Relaxed structures from a DFT study of F on O's site in amorphous InGaZnO4

They can include metastable forms and reference structures, such as a clean host or a free molecule. Learned potentials proposed many of the starting structures, and made any amorphous part.

A periodic cell (FGa24In24O95Zn24, charge +1), relaxed in r2SCAN:
168
Lattice="12.9342 0 0 0 12.9342 0 0 0 12.9342" pbc="T T T"
O 1.064 1.436 0.039
O 11.55 8.559 0.145
O 0.4 11.307 0.135
O 12.014 3.228 0.202
O 1.947 4.458 0.227
In 7.769 8.708 0.304
O 5.352 11.295 0.348
In 10.155 11.807 0.286
In 10.204 4.099 0.694
Zn 3.799 3.825 0.849
O 8.218 5.27 0.844
O 10.931 6.062 0.888
O 0.949 7.031 0.885
O 8.791 2.558 0.968
Zn 7.079 3.631 1.1
O 2.65 9.58 1.093
Zn 7.076 11.426 1.275
O 10.955 0.32 1.474
O 4.567 7.522 1.501
Zn 2.159 1.349 1.614
Zn 12.163 1.863 1.565
In 4.664 9.795 1.605
Ga 1.568 11.003 1.556
O 2.746 12.429 1.726
Ga 10.831 8.824 1.836
O 9.108 8.1 1.897
Zn 12.493 6.289 1.991
In 2.491 7.663 1.994
O 6.711 9.527 1.984
O 7.929 12.774 2.191
O 5.609 3.986 2.312
Ga 8.727 6.33 2.254
O 10.481 10.589 2.281
O 3.055 2.835 2.515
In 9.385 1.332 2.694
O 10.763 2.998 2.696
O 0.432 0.907 2.78
In 5.194 5.953 2.916
Zn 11.938 12.21 2.908
O 0.469 10.86 3.027
O 5.24 0.577 3.071
O 11.9 7.947 3.125
O 3.015 5.916 3.163
Zn 4.906 2.476 3.299
O 0.049 5 3.299
O 7.142 6.627 3.29
Ga 3.74 12.47 3.27
O 4.301 10.738 3.469
In 1.876 4.144 3.62
Zn 7.27 8.685 3.676
Ga 6.903 0.015 3.78
O 9.624 5.781 3.78
O 2.49 8.662 3.836
O 10.399 12.881 4.14
O 7.809 1.582 4.192
In 11.323 4.191 4.289
In 0.427 9.23 4.321
In 9.629 10.871 4.397
O 7.445 11.225 4.439
Ga 0.962 0.975 4.52
O 2.785 0.403 4.631
Ga 3.895 9.482 4.839
O 0.94 2.762 4.944
Zn 7.874 5.622 4.932
In 10.613 7.53 4.862
O 5.713 8.824 4.932
O 8.885 8.796 4.9
Zn 2.595 6.716 5.001
O 5.067 5.972 5.074
O 11.498 9.677 5.205
O 5.051 2.778 5.29
O 12.809 0.041 5.657
O 2.655 4.742 5.692
O 11.296 5.728 5.743
O 0.939 7.628 5.713
O 5.987 12.925 5.758
O 10.997 2.843 5.901
Ga 4.492 4.458 5.936
Ga 6.241 10.972 5.856
O 8.041 4.049 6.02
In 7.098 2.101 6.079
F 1.655 10.15 6.082
In 10.776 0.639 6.169
In 4.118 0.905 6.211
Ga 5.44 7.477 6.234
O 3.533 8.02 6.215
O 4.392 10.725 6.172
O 7.264 6.774 6.399
O 9.971 11.463 6.467
Zn 8.226 8.448 6.793
In 1.361 3.354 6.88
Ga 9.604 3.555 6.887
Zn 0.822 11.949 6.933
In 12.707 6.501 7.02
O 8.935 1.755 7.133
O 10.945 7.969 7.145
Ga 11.184 9.94 7.075
O 7.181 10.103 7.235
Ga 2.026 8.517 7.269
O 2.671 12.547 7.432
O 3.232 2.427 7.524
O 5.289 4.629 7.614
Ga 3.639 11.037 7.848
O 5.812 1.667 7.879
O 12.609 10.793 7.933
Zn 8.639 11.281 7.875
O 0.609 1.742 8.006
O 0.44 4.796 7.958
O 5.511 7.678 8.14
Ga 4.761 3.08 8.437
O 9.808 4.717 8.367
In 6.886 6.06 8.422
Zn 10.154 6.637 8.422
O 0.94 7.57 8.381
O 10.932 0.51 8.501
O 8.473 7.608 8.644
O 2.799 9.598 8.598
Zn 2.206 1.011 8.737
O 10.125 10.223 8.766
O 5.12 11.377 8.834
Zn 6.031 0.122 8.997
Zn 9.098 1.196 9.014
In 5.993 9.432 9.125
O 7.937 12.581 9.092
Ga 12.266 1.594 9.298
In 11.555 11.618 9.57
Zn 0.312 4.518 9.831
O 11.741 3.202 9.968
Zn 0.039 7.619 10.046
Ga 10.041 3.943 10.09
O 4.501 3.271 10.198
O 11.044 7.374 10.202
In 9.413 8.828 10.164
O 12.885 0.127 10.31
O 8.888 2.567 10.287
O 7.076 5.23 10.264
O 7.623 9.886 10.306
O 2.921 0.77 10.435
O 1.471 3.21 10.749
In 2.74 9.2 10.797
O 4.816 9.528 10.912
O 0.68 9.188 10.954
Ga 3.118 2.465 11.101
O 0.313 5.976 11.126
In 7.822 11.777 11.081
O 5.856 12.73 11.083
Zn 5.869 4.151 11.286
O 9.94 5.063 11.549
O 11.036 10.775 11.461
O 2.854 11.216 11.507
Ga 4.681 11.3 11.549
In 1.452 12.735 11.721
O 9.192 0.145 11.832
Zn 7.949 6.03 11.805
O 3.092 7.257 11.84
O 9.11 7.698 11.931
Zn 8.478 1.911 12.069
Ga 10.794 6.803 12.083
Ga 12.506 9.871 12.22
Zn 5.413 1.246 12.275
O 6.654 2.674 12.339
O 6.48 7.407 12.287
Ga 1.649 6.121 12.369
Ga 0.737 3.208 12.455
Ga 4.782 6.878 12.605
O 4.861 5.062 12.716
O 3.799 2.099 12.785
O 8.37 10.684 12.887

A periodic cell (FGa24In24O95Zn24, charge +1), relaxed in HSE06:
168
Lattice="12.9342 0 0 0 12.9342 0 0 0 12.9342" pbc="T T T"
O 1.082 1.437 0.034
O 0.432 11.302 0.139
O 12.009 3.211 0.203
O 1.939 4.465 0.209
O 11.545 8.584 0.151
In 7.785 8.701 0.318
In 10.146 11.813 0.267
O 5.359 11.275 0.364
In 10.21 4.103 0.679
Zn 3.779 3.824 0.837
O 8.235 5.272 0.849
O 10.966 6.048 0.849
O 0.98 7.027 0.894
O 8.802 2.57 0.962
Zn 7.081 3.641 1.091
O 2.676 9.582 1.122
Zn 7.097 11.408 1.277
O 10.932 0.303 1.478
O 4.57 7.517 1.522
Zn 2.133 1.341 1.635
Zn 12.131 1.86 1.579
In 4.683 9.788 1.625
Ga 1.58 10.996 1.567
Ga 10.827 8.827 1.841
O 2.739 12.431 1.757
O 9.117 8.072 1.883
Zn 12.506 6.289 1.982
In 2.504 7.669 2.005
O 6.726 9.518 1.99
O 7.902 12.799 2.18
O 5.608 3.99 2.315
Ga 8.71 6.32 2.272
O 10.453 10.58 2.304
O 3.037 2.843 2.52
In 9.374 1.332 2.691
O 10.741 2.994 2.702
O 0.411 0.907 2.791
In 5.183 5.942 2.927
Zn 11.919 12.19 2.905
O 0.458 10.837 3.018
O 5.23 0.58 3.119
O 11.891 7.942 3.124
O 3.008 5.916 3.167
Zn 4.889 2.487 3.302
O 0.038 4.964 3.277
O 7.131 6.605 3.295
Ga 3.74 12.459 3.286
O 4.305 10.732 3.469
In 1.87 4.148 3.629
Zn 7.255 8.659 3.684
Ga 6.906 0.028 3.773
O 9.615 5.781 3.792
O 2.486 8.665 3.839
O 10.377 12.87 4.148
O 7.811 1.577 4.209
In 11.306 4.201 4.278
In 0.422 9.218 4.316
In 9.619 10.866 4.416
Ga 0.952 0.979 4.524
O 7.432 11.264 4.47
O 2.773 0.397 4.634
Ga 3.909 9.465 4.83
Zn 7.865 5.606 4.949
In 10.618 7.537 4.861
O 5.687 8.765 4.9
O 8.887 8.794 4.892
O 0.972 2.756 4.957
Zn 2.594 6.713 5.004
O 5.058 5.954 5.073
O 11.504 9.661 5.21
O 5.047 2.779 5.299
O 12.798 0.059 5.665
O 2.654 4.735 5.689
O 11.321 5.746 5.715
O 0.939 7.625 5.697
O 5.962 0.02 5.819
O 10.984 2.847 5.873
Ga 4.483 4.453 5.944
Ga 6.241 11.037 5.896
O 8.04 4.028 6.032
In 7.1 2.094 6.093
F 1.651 10.141 6.093
In 10.767 0.638 6.159
In 4.097 0.928 6.191
Ga 5.424 7.463 6.226
O 3.525 8.01 6.222
O 4.406 10.704 6.16
O 7.241 6.76 6.409
O 9.979 11.444 6.474
Zn 8.195 8.442 6.778
In 1.375 3.353 6.883
Ga 9.607 3.538 6.884
Zn 0.81 11.946 6.925
In 12.721 6.502 6.998
O 8.956 1.735 7.118
O 10.943 7.96 7.141
Ga 11.188 9.927 7.079
O 7.186 10.112 7.224
Ga 2.029 8.52 7.271
O 2.669 12.543 7.416
O 3.254 2.42 7.519
O 5.262 4.651 7.623
Ga 3.637 11.038 7.823
O 5.872 1.716 7.913
O 0.469 4.81 7.936
O 12.6 10.796 7.934
Zn 8.655 11.261 7.897
O 0.629 1.761 8.018
O 5.516 7.71 8.132
Ga 4.775 3.089 8.44
O 9.842 4.696 8.357
In 6.846 6.086 8.435
Zn 10.149 6.622 8.407
O 0.912 7.596 8.357
O 10.95 0.508 8.505
O 8.469 7.588 8.628
O 2.808 9.604 8.594
Zn 2.22 0.999 8.73
O 10.142 10.212 8.788
O 5.132 11.391 8.775
Zn 6.046 0.128 8.981
Zn 9.11 1.189 9.006
In 5.978 9.462 9.113
O 7.948 12.577 9.099
Ga 12.282 1.593 9.299
In 11.565 11.621 9.568
Zn 0.346 4.515 9.813
O 11.763 3.203 9.961
Zn 0.041 7.629 10.043
Ga 10.067 3.937 10.084
In 9.388 8.798 10.133
O 4.48 3.272 10.192
O 11.039 7.374 10.207
O 12.902 0.121 10.299
O 8.924 2.56 10.283
O 7.04 5.258 10.264
O 7.628 9.895 10.265
O 2.913 0.768 10.438
O 1.467 3.2 10.758
In 2.744 9.218 10.794
O 4.811 9.558 10.887
O 0.693 9.186 10.969
Ga 3.108 2.459 11.099
O 0.365 5.986 11.091
In 7.808 11.765 11.074
O 5.851 12.712 11.088
Zn 5.836 4.162 11.281
O 9.931 5.062 11.536
O 11.077 10.831 11.479
O 2.854 11.222 11.519
Ga 4.676 11.3 11.58
In 1.45 12.737 11.721
Zn 7.94 6.037 11.803
O 3.108 7.278 11.845
O 9.144 0.133 11.851
O 9.101 7.708 11.915
Zn 8.481 1.922 12.062
Ga 10.773 6.808 12.072
Ga 12.517 9.882 12.227
Zn 5.427 1.264 12.251
O 6.66 2.692 12.326
O 6.48 7.425 12.316
Ga 1.664 6.134 12.36
Ga 0.733 3.204 12.459
Ga 4.785 6.887 12.622
O 4.857 5.076 12.726
O 3.813 2.108 12.769
O 8.375 10.669 12.875

A periodic cell (FGa24In24O95Zn24, charge -1), relaxed in r2SCAN:
168
Lattice="12.9342 0 0 0 12.9342 0 0 0 12.9342" pbc="T T T"
O 1.019 1.46 0.031
O 8.305 10.646 0.016
O 11.948 3.216 0.137
O 11.515 8.554 0.125
O 0.362 11.33 0.14
O 1.915 4.471 0.212
In 7.661 8.663 0.258
In 10.107 11.762 0.356
O 5.27 11.12 0.478
In 10.159 4.106 0.705
O 8.173 5.27 0.842
O 10.935 6.04 0.84
Zn 3.79 3.897 0.854
O 0.969 7.054 0.863
O 8.721 2.585 0.994
Zn 6.985 3.675 1.104
O 4.345 7.397 1.232
O 2.558 9.62 1.223
Zn 6.989 11.331 1.374
O 10.927 0.327 1.489
Zn 12.129 1.89 1.533
Zn 2.153 1.427 1.587
Ga 1.525 11.077 1.594
O 2.717 12.508 1.707
Ga 10.701 8.766 1.779
In 4.58 9.571 1.774
Zn 12.5 6.295 1.936
O 8.994 8.043 1.851
O 6.672 9.421 2.035
O 7.871 12.756 2.17
O 5.496 4.146 2.276
Ga 8.61 6.302 2.292
In 2.211 7.806 2.32
O 10.41 10.54 2.254
O 3.032 2.873 2.53
In 9.345 1.329 2.676
O 10.722 2.994 2.672
O 0.421 1.037 2.791
In 5.015 6.216 2.917
Zn 11.949 12.33 2.955
O 5.238 0.677 3.078
O 11.68 7.851 3.07
O 0.431 11.031 3.07
O 12.913 4.935 3.211
O 2.889 5.894 3.235
Ga 3.742 12.546 3.23
Zn 4.895 2.589 3.291
O 7.053 6.63 3.338
O 4.006 8.259 3.531
O 4.316 10.856 3.524
In 1.82 4.15 3.64
Zn 7.304 8.665 3.714
Ga 6.887 0.039 3.787
O 9.529 5.724 3.803
In 0.375 9.125 4.075
O 10.394 12.897 4.149
O 7.821 1.605 4.175
In 11.286 4.182 4.268
In 9.681 10.858 4.391
Ga 0.97 1.032 4.526
O 7.527 11.282 4.471
O 2.783 0.462 4.621
Zn 7.795 5.58 4.944
In 10.576 7.49 4.864
O 8.911 8.797 4.932
Ga 4.176 9.524 4.868
O 0.908 2.808 5
Zn 2.774 6.668 5.088
O 5.036 6.023 5.155
O 6.022 8.994 5.223
O 11.547 9.648 5.162
O 5.085 2.786 5.3
O 6.051 0.03 5.744
O 12.829 0.081 5.665
O 11.348 5.724 5.711
O 1.111 7.608 5.705
O 2.704 4.712 5.778
O 10.959 2.838 5.884
Ga 6.373 10.95 5.915
Ga 4.543 4.452 5.971
F 1.732 10.161 6.029
In 7.104 2.056 6.087
O 8.004 4.019 6.053
In 10.794 0.634 6.18
In 4.142 0.868 6.192
O 3.621 8.138 6.216
O 4.496 10.822 6.212
Ga 5.493 7.507 6.307
O 7.302 6.75 6.436
O 10.028 11.449 6.474
Zn 8.228 8.467 6.819
Zn 0.871 11.884 6.831
In 1.404 3.369 6.931
Ga 9.583 3.537 6.894
In 12.785 6.521 6.965
Ga 11.242 9.915 7.036
O 10.995 7.951 7.125
O 8.943 1.729 7.158
Ga 2.036 8.57 7.213
O 7.28 10.15 7.357
O 2.688 12.54 7.425
O 3.26 2.378 7.529
O 5.327 4.594 7.657
O 5.845 1.618 7.914
O 12.655 10.781 7.897
Ga 3.681 11.048 7.857
Zn 8.739 11.313 7.939
O 0.627 1.762 8.039
O 0.434 4.818 7.969
O 5.563 7.663 8.205
Ga 4.783 3.028 8.438
O 9.778 4.713 8.362
In 6.946 6.031 8.434
Zn 10.193 6.639 8.414
O 0.945 7.631 8.364
O 10.947 0.484 8.513
O 2.806 9.622 8.579
Zn 2.215 0.978 8.741
O 8.511 7.607 8.657
O 10.19 10.192 8.767
O 5.138 11.369 8.882
Zn 9.12 1.173 9.042
Zn 6.044 0.097 9.067
In 6.015 9.433 9.184
O 7.957 12.567 9.171
Ga 12.271 1.583 9.309
In 11.619 11.572 9.57
Zn 0.267 4.542 9.841
O 11.71 3.198 9.938
Zn 0.049 7.62 10.033
Ga 10.003 3.928 10.086
O 4.512 3.176 10.195
O 7.146 5.14 10.236
O 11.047 7.362 10.184
In 9.44 8.833 10.185
O 12.891 0.116 10.319
O 8.882 2.531 10.321
O 7.64 9.865 10.376
O 2.888 0.775 10.465
O 1.445 3.228 10.739
In 2.701 9.192 10.736
O 0.62 9.248 10.909
O 4.793 9.498 10.93
Ga 3.085 2.481 11.12
O 0.25 5.984 11.149
Zn 5.885 4.106 11.233
In 7.799 11.758 11.161
O 5.82 12.664 11.196
O 9.904 5.051 11.533
O 10.995 10.776 11.47
O 2.826 11.189 11.521
O 3.027 7.208 11.588
Ga 4.649 11.215 11.69
Zn 7.945 6.014 11.784
In 1.445 12.731 11.752
O 9.154 0.131 11.924
O 9.102 7.683 11.927
Zn 8.44 1.895 12.112
Ga 10.8 6.775 12.052
O 6.44 7.347 12.178
Ga 12.481 9.88 12.236
Zn 5.356 1.239 12.301
O 6.617 2.652 12.357
Ga 0.699 3.239 12.447
Ga 1.645 6.157 12.365
Ga 4.695 6.837 12.442
O 4.768 5.014 12.517
O 3.756 2.118 12.812

A periodic cell (FGa24In24O95Zn24, charge -1), relaxed in HSE06:
168
Lattice="12.9342 0 0 0 12.9342 0 0 0 12.9342" pbc="T T T"
O 1.036 1.457 0.022
O 8.296 10.634 0.004
O 11.952 3.212 0.149
O 11.503 8.577 0.127
O 0.393 11.326 0.139
O 1.915 4.472 0.198
In 7.662 8.66 0.272
In 10.09 11.764 0.352
O 5.266 11.1 0.49
In 10.162 4.109 0.693
Zn 3.781 3.893 0.842
O 8.185 5.271 0.85
O 10.95 6.031 0.812
O 0.995 7.04 0.878
O 8.73 2.595 0.985
Zn 6.983 3.687 1.089
O 4.368 7.397 1.247
O 2.574 9.62 1.247
Zn 6.994 11.321 1.375
O 10.899 0.321 1.495
Zn 2.127 1.416 1.604
Zn 12.097 1.895 1.553
Ga 1.53 11.069 1.603
O 2.708 12.507 1.738
O 8.991 8.022 1.835
Ga 10.686 8.772 1.778
In 4.586 9.557 1.788
Zn 12.502 6.298 1.931
O 6.677 9.416 2.041
O 7.846 12.768 2.176
O 5.488 4.146 2.273
Ga 8.597 6.295 2.307
In 2.196 7.823 2.348
O 10.37 10.537 2.259
O 3.011 2.876 2.534
In 9.326 1.331 2.671
O 10.693 2.998 2.68
O 0.401 1.048 2.804
In 5.003 6.211 2.919
Zn 11.937 12.333 2.953
O 5.227 0.673 3.114
O 11.652 7.847 3.061
O 0.407 11.025 3.054
O 12.901 4.908 3.196
O 2.885 5.893 3.239
Ga 3.743 12.53 3.244
Zn 4.874 2.593 3.292
O 7.041 6.616 3.341
O 4.014 8.248 3.537
O 4.316 10.843 3.528
In 1.812 4.159 3.637
Zn 7.295 8.645 3.719
Ga 6.883 0.045 3.797
O 9.517 5.729 3.816
In 0.369 9.116 4.052
O 7.822 1.599 4.188
O 10.38 12.886 4.159
In 11.267 4.199 4.258
In 9.673 10.856 4.403
Ga 0.968 1.041 4.53
O 7.525 11.302 4.493
O 2.776 0.454 4.623
In 10.586 7.505 4.865
O 8.917 8.794 4.926
Ga 4.183 9.511 4.867
O 0.947 2.809 5.007
Zn 7.791 5.572 4.959
Zn 2.777 6.667 5.09
O 5.034 6.02 5.155
O 6.028 8.987 5.23
O 11.556 9.63 5.163
O 5.089 2.792 5.304
O 12.824 0.103 5.673
O 11.374 5.749 5.684
O 1.129 7.595 5.727
O 6.033 0.039 5.773
O 2.712 4.708 5.779
O 10.95 2.846 5.858
Ga 6.366 10.956 5.921
Ga 4.542 4.454 5.974
In 7.108 2.053 6.093
O 8.006 4.003 6.061
F 1.733 10.156 6.053
In 10.79 0.634 6.169
In 4.134 0.88 6.169
O 3.627 8.137 6.222
O 4.498 10.808 6.204
Ga 5.483 7.504 6.305
O 7.283 6.738 6.448
O 10.037 11.43 6.477
Zn 8.201 8.463 6.806
Zn 0.862 11.882 6.823
In 1.427 3.372 6.928
Ga 9.586 3.524 6.89
In 12.796 6.523 6.959
Ga 11.248 9.905 7.038
O 8.962 1.713 7.138
O 10.995 7.947 7.127
Ga 2.038 8.559 7.22
O 7.281 10.153 7.35
O 2.691 12.536 7.411
O 3.286 2.367 7.515
O 5.311 4.607 7.661
Ga 3.674 11.043 7.839
O 5.9 1.653 7.934
O 0.462 4.826 7.949
O 12.64 10.792 7.9
O 0.651 1.788 8.049
Zn 8.747 11.29 7.951
O 5.568 7.691 8.203
Ga 4.798 3.029 8.431
O 9.817 4.691 8.354
In 6.911 6.054 8.447
Zn 10.19 6.625 8.408
O 0.921 7.647 8.361
O 10.964 0.489 8.509
O 8.509 7.587 8.644
O 2.814 9.618 8.58
Zn 2.231 0.969 8.729
O 10.201 10.186 8.791
O 5.14 11.377 8.842
Zn 6.064 0.091 9.04
Zn 9.129 1.171 9.029
In 6.001 9.458 9.178
O 7.971 12.563 9.175
Ga 12.29 1.585 9.305
In 11.617 11.581 9.569
Zn 0.308 4.536 9.823
O 11.735 3.197 9.938
Zn 0.048 7.626 10.045
Ga 10.034 3.922 10.084
O 4.495 3.171 10.18
O 7.117 5.162 10.232
O 11.039 7.36 10.195
In 9.413 8.806 10.155
O 12.903 0.11 10.303
O 8.92 2.525 10.316
O 7.645 9.876 10.336
O 2.878 0.771 10.464
O 1.448 3.217 10.749
In 2.705 9.205 10.739
O 0.633 9.242 10.932
O 4.79 9.521 10.912
Ga 3.081 2.469 11.117
O 0.302 5.985 11.12
Zn 5.857 4.108 11.219
In 7.79 11.747 11.154
O 5.821 12.646 11.203
O 9.896 5.05 11.524
O 11.029 10.833 11.491
O 2.828 11.195 11.525
O 3.042 7.23 11.602
Ga 4.645 11.213 11.711
In 1.441 12.73 11.745
Zn 7.934 6.021 11.782
O 9.111 0.116 11.946
O 9.088 7.696 11.914
Ga 10.768 6.785 12.049
Zn 8.445 1.904 12.102
O 6.44 7.364 12.194
Ga 12.485 9.894 12.241
Zn 5.372 1.248 12.284
O 6.623 2.664 12.342
Ga 1.657 6.165 12.364
Ga 0.701 3.233 12.452
O 4.773 5.027 12.52
Ga 4.7 6.845 12.457
O 3.771 2.121 12.796
